Relaxed structures: In0.0625Ga0.9375As0.1875Sb0.8125/In0.5Al0.5As0.75Sb0.25 on In0.0625Ga0.9375Sb(001)

Each layer is strained to the substrate's lattice, and an alloy is one quasirandom cell.

Bulk In0.0625Ga0.9375As0.1875Sb0.8125, strained in its (001) plane (In0.0625Ga0.9375As0.1875Sb0.8125), relaxed in r2SCAN+rVV10:
{"group": "Pm", "cell": {"a": 8.676, "b": 8.676, "c": 11.942, "beta": 90.0}, "sites": [["As", "1a", 0.2504, 0, 0.1879], ["As", "1a", 0.2514, 0, 0.6852], ["As", "1b", 0.2609, 0.5, 0.1943], ["Ga", "1a", 0.0124, 0, 0.0688], ["Ga", "1a", 0.013, 0, 0.5661], ["Ga", "1a", 0.4867, 0, 0.5668], ["Ga", "1a", 0.4879, 0, 0.0689], ["Ga", "1b", 0.0021, 0.5, 0.5604], ["Ga", "1b", 0.4863, 0.5, 0.0674], ["Ga", "1b", 0.4981, 0.5, 0.5607], ["Ga", "2c", 0.2516, 0.2369, 0.804], ["Ga", "2c", 0.2527, 0.2483, 0.3024], ["Ga", "2c", 0.7474, 0.2473, 0.8149], ["Ga", "2c", 0.7486, 0.2461, 0.3162], ["In", "1b", 0.0134, 0.5, 0.067], ["Sb", "1a", 0.7483, 0, 0.6851], ["Sb", "1a", 0.7502, 0, 0.1869], ["Sb", "1b", 0.25, 0.5, 0.6876], ["Sb", "1b", 0.7399, 0.5, 0.1933], ["Sb", "1b", 0.75, 0.5, 0.6879], ["Sb", "2c", 0.0051, 0.2381, 0.933], ["Sb", "2c", 0.0056, 0.2485, 0.4351], ["Sb", "2c", 0.4935, 0.248, 0.9397], ["Sb", "2c", 0.4952, 0.2467, 0.4375]]}

Bulk In0.5Al0.5As0.75Sb0.25, strained in its (001) plane (8 Al, 12 As, 8 In and 4 Sb atoms), relaxed in r2SCAN+rVV10:
32
Lattice="8.6762 0 0 0 8.6762 0 0 0 11.6488" pbc="T T T"
In 4.281 8.643 0.742
In 0.087 0.056 0.807
Al 4.335 4.354 0.814
In 8.668 4.301 0.887
As 2.291 4.439 2.222
As 6.378 4.327 2.313
As 2.197 8.575 2.341
Sb 6.505 0.016 2.426
Al 2.202 6.467 3.649
In 2.215 2.205 3.664
Al 6.462 2.309 3.786
Al 6.474 6.373 3.755
As 0.041 6.377 4.956
As 8.611 2.288 5.064
As 4.294 6.487 5.066
As 4.402 2.187 5.17
Al 4.251 4.348 6.415
Al 0.092 4.363 6.418
In 0.044 8.64 6.426
Al 4.266 8.667 6.396
As 2.184 4.318 7.753
As 2.286 0.024 7.858
Sb 6.498 4.416 7.865
Sb 6.379 8.603 7.989
In 2.293 6.462 9.296
In 2.218 2.222 9.389
Al 6.351 6.462 9.511
In 6.482 2.215 9.584
Sb 8.629 6.496 10.831
As 0.067 2.197 10.953
As 4.373 6.371 10.967
As 4.288 2.288 11.066

A superlattice of the two layers (12 Al, 24 As, 22 Ga, 14 In and 24 Sb atoms), relaxed in r2SCAN:
96
Lattice="8.6762 0 0 0 8.6762 0 0 0 35.4027" pbc="T T T"
In 0.064 8.653 0.689
Ga 0.113 4.354 0.755
Ga 4.237 4.364 0.805
Ga 4.278 8.65 0.78
As 2.165 4.343 2.193
Sb 6.523 4.362 2.195
As 2.245 8.673 2.202
Sb 6.442 8.656 2.302
Ga 2.188 2.171 3.538
Ga 2.186 6.507 3.545
Ga 6.504 2.213 3.723
Ga 6.508 6.465 3.768
Sb 0.056 2.182 5.15
Sb 4.294 2.194 5.165
Sb 0.065 6.497 5.168
Sb 4.287 6.484 5.179
Ga 0.025 0.005 6.657
Ga 4.321 0.004 6.655
Ga 0.121 4.336 6.721
Ga 4.219 4.337 6.723
Sb 6.495 4.339 8.146
Sb 2.173 0.003 8.18
Sb 6.511 0.001 8.176
As 2.181 4.337 8.154
Ga 2.185 2.282 9.577
Ga 2.184 6.396 9.578
Ga 6.491 2.189 9.697
Ga 6.491 6.489 9.699
Sb 0.049 2.262 11.124
Sb 0.047 6.416 11.132
Sb 4.286 2.184 11.188
Sb 4.287 6.494 11.194
Ga 4.21 0.005 12.724
Ga 0.105 4.334 12.74
Ga 4.245 4.335 12.729
In 0.128 0.006 12.762
As 2.184 4.335 14.142
Sb 6.398 0.013 14.23
Sb 6.506 4.327 14.162
As 2.288 0.006 14.289
Ga 2.216 2.225 15.57
Ga 2.217 6.455 15.552
Ga 6.467 2.193 15.73
Ga 6.468 6.486 15.68
Sb 0.046 2.184 17.106
Sb 0.029 6.493 17.056
Sb 4.294 2.289 17.237
Sb 4.314 6.382 17.189
In 0.092 8.652 18.792
In 4.249 8.653 18.795
Al 4.331 4.36 18.914
In 8.663 4.363 18.857
As 2.255 4.44 20.272
Sb 6.512 0.002 20.437
As 6.403 4.343 20.356
As 2.166 8.568 20.39
In 2.179 2.2 21.713
Al 2.19 6.467 21.707
Al 6.478 2.3 21.811
Al 6.474 6.382 21.808
As 0.034 6.378 23.02
As 8.596 2.287 23.133
As 4.29 6.486 23.115
As 4.399 2.186 23.187
Al 4.265 8.671 24.443
Al 4.251 4.34 24.461
Al 0.086 4.364 24.481
In 0.038 8.638 24.495
As 2.185 4.315 25.812
As 2.288 0.025 25.915
Sb 6.491 4.414 25.926
Sb 6.37 8.605 26.05
In 2.292 6.463 27.361
In 2.218 2.22 27.459
Al 6.348 6.462 27.573
In 6.482 2.215 27.652
Sb 8.623 6.497 28.903
As 0.065 2.193 29.03
As 4.375 6.374 29.033
As 4.291 2.286 29.139
In 0.082 0.053 30.544
Al 4.339 4.357 30.531
In 4.288 8.641 30.471
In 8.67 4.3 30.614
As 2.302 4.442 31.942
As 6.372 4.326 32.042
As 2.202 8.568 32.069
Sb 6.501 0.018 32.179
In 2.236 2.207 33.382
Al 2.211 6.459 33.383
Al 6.451 2.321 33.535
Al 6.472 6.362 33.495
As 0.046 6.364 34.678
As 8.631 2.306 34.761
As 4.296 6.482 34.812
As 4.388 2.193 34.933
